Relaxed point defects in ZnMg11Se12 (P3m1)

Each is one defect in a periodic cell, named by the atoms that it adds and removes. Nearby atoms may have rearranged, and its site needn't be the most stable one. Unless it was free, the lattice is the bulk crystal's, which may come from another functional.

Zn in place of one Se atom (Mg33Se35Zn4, charge -1, atomic moments summing to 0.6 μB), relaxed in r2SCAN+rVV10:
72
Lattice="-5.7412 -9.9441 0 -11.4825 0 0 0 0 -12.7431" pbc="T T T"
Mg -9.573 -7.832 -12.737
Mg -7.7 -4.454 -12.716
Mg -11.561 -4.384 -12.738
Mg -3.798 -4.343 -12.737
Mg -5.651 -1.131 -12.737
Zn -5.859 -7.571 -12.512
Zn -9.463 -1.302 -12.52
Zn -16.99 -9.822 -11.153
Se -11.534 -6.666 -11.177
Se -3.851 -6.668 -11.131
Se -7.725 -6.632 -11.104
Se -9.596 -3.388 -11.109
Se -13.384 -3.305 -11.114
Se -5.759 -3.337 -11.128
Se -7.686 -0.016 -11.136
Se -3.808 -0.007 -11.11
Mg -9.657 -7.804 -9.564
Mg -11.58 -4.471 -9.564
Mg -3.805 -4.406 -9.555
Mg -5.711 -1.105 -9.556
Mg -1.881 -1.093 -9.621
Mg -13.43 -7.763 -9.548
Mg -7.665 -4.433 -9.527
Mg -9.614 -1.157 -9.453
Mg -5.803 -7.759 -9.448
Se -9.626 -5.563 -7.978
Se -5.772 -5.545 -7.961
Se -7.683 -2.238 -7.964
Se -15.33 -8.857 -7.889
Se -11.534 -8.856 -7.947
Se -7.703 -8.867 -7.923
Se -13.432 -5.571 -7.945
Se -11.521 -2.25 -7.922
Se -3.848 -2.229 -7.947
Mg -13.447 -7.772 -6.368
Mg -9.587 -7.772 -6.384
Mg -7.7 -4.454 -6.37
Mg -11.517 -4.428 -6.384
Mg -3.866 -4.432 -6.366
Mg -5.764 -1.145 -6.368
Mg -5.774 -7.779 -6.322
Mg -9.615 -1.124 -6.324
Mg -1.928 -1.124 -6.342
Se -11.5 -6.647 -4.799
Se -7.686 -6.625 -4.793
Se -3.868 -6.604 -4.796
Se -9.574 -3.357 -4.791
Se -5.813 -3.367 -4.76
Se -1.964 -3.35 -4.797
Se -7.644 -0.062 -4.803
Se -3.874 -0.043 -4.802
Se -0.032 -0.028 -4.765
Mg -13.376 -7.733 -3.26
Mg -9.613 -7.759 -3.231
Mg -5.778 -7.712 -3.162
Mg -11.519 -4.456 -3.227
Mg -3.881 -4.429 -3.165
Mg -9.556 -1.163 -3.165
Mg -5.768 -1.163 -3.168
Mg -7.711 -4.462 -3.14
Mg -2.027 -1.178 -3.088
Se -15.226 -8.808 -1.828
Se -7.736 -8.845 -1.723
Se -11.516 -2.276 -1.716
Se -11.504 -8.867 -1.607
Se -9.627 -5.563 -1.584
Se -13.423 -5.543 -1.603
Se -3.914 -2.268 -1.64
Se -5.782 -5.598 -1.487
Se -7.724 -2.225 -1.496
Zn -17.206 -9.934 -0.748
Mg -13.461 -7.781 -0.042

Zn in place of one Se atom (Mg33Se35Zn4, charge -3, atomic moments summing to 0.6 μB), loosely relaxed in r2SCAN+rVV10:
72
Lattice="-5.7412 -9.9441 0 -11.4825 0 0 0 0 -12.7431" pbc="T T T"
Zn -6.01 -7.961 -12.677
Mg -13.52 -7.803 -12.72
Mg -9.564 -7.762 -12.736
Mg -11.508 -4.393 -12.736
Mg -7.658 -4.428 -12.699
Mg -3.798 -4.398 -12.702
Zn -9.851 -1.233 -12.665
Mg -5.708 -1.085 -12.701
Zn -16.986 -9.833 -11.275
Se -11.495 -6.637 -11.168
Se -13.289 -9.913 -11.066
Se -9.528 -9.904 -11.114
Se -15.239 -6.56 -11.066
Se -7.711 -6.57 -11.104
Se -9.537 -3.414 -11.104
Se -13.341 -3.3 -11.113
Se -5.708 -3.299 -11.122
Mg -1.702 -0.981 -9.762
Mg -5.716 -7.793 -9.676
Mg -9.587 -1.068 -9.676
Mg -9.586 -7.731 -9.572
Mg -11.489 -4.437 -9.571
Mg -13.384 -7.726 -9.547
Mg -7.644 -4.421 -9.536
Mg -3.744 -4.397 -9.546
Mg -5.677 -1.043 -9.547
Se -5.736 -5.525 -7.969
Se -7.656 -2.202 -7.975
Se -3.813 -2.199 -7.967
Se -15.282 -8.82 -7.888
Se -11.477 -8.807 -7.908
Se -7.659 -8.823 -7.943
Se -13.366 -5.531 -7.906
Se -9.596 -5.538 -7.927
Se -11.47 -2.222 -7.942
Mg -9.542 -7.744 -6.373
Mg -5.747 -7.74 -6.384
Mg -11.48 -4.386 -6.371
Mg -7.656 -4.419 -6.37
Mg -3.85 -4.403 -6.378
Mg -9.579 -1.104 -6.381
Mg -5.741 -1.125 -6.377
Mg -1.906 -1.099 -6.42
Mg -13.434 -7.751 -6.348
Se -11.51 -6.64 -4.768
Se -7.653 -6.6 -4.79
Se -3.86 -6.59 -4.778
Se -9.542 -3.325 -4.788
Se -5.769 -3.324 -4.757
Se -1.964 -3.324 -4.813
Se -7.643 -0.041 -4.777
Se -3.86 -0.028 -4.813
Se -0.017 -0.007 -4.792
Mg -13.464 -7.764 -3.175
Mg -9.653 -7.727 -3.225
Mg -11.529 -4.483 -3.223
Mg -1.984 -1.144 -3.171
Mg -5.742 -7.731 -3.126
Mg -7.664 -4.421 -3.121
Mg -3.869 -4.412 -3.132
Mg -9.578 -1.097 -3.12
Mg -5.763 -1.135 -3.132
Se -7.798 -8.79 -1.793
Se -11.516 -2.349 -1.787
Se -15.309 -8.828 -1.693
Se -11.526 -8.835 -1.586
Se -13.422 -5.555 -1.582
Se -9.616 -5.544 -1.594
Se -3.862 -2.222 -1.589
Se -5.766 -5.562 -1.513
Se -7.71 -2.207 -1.508
Zn -1.288 -0.732 -0.13
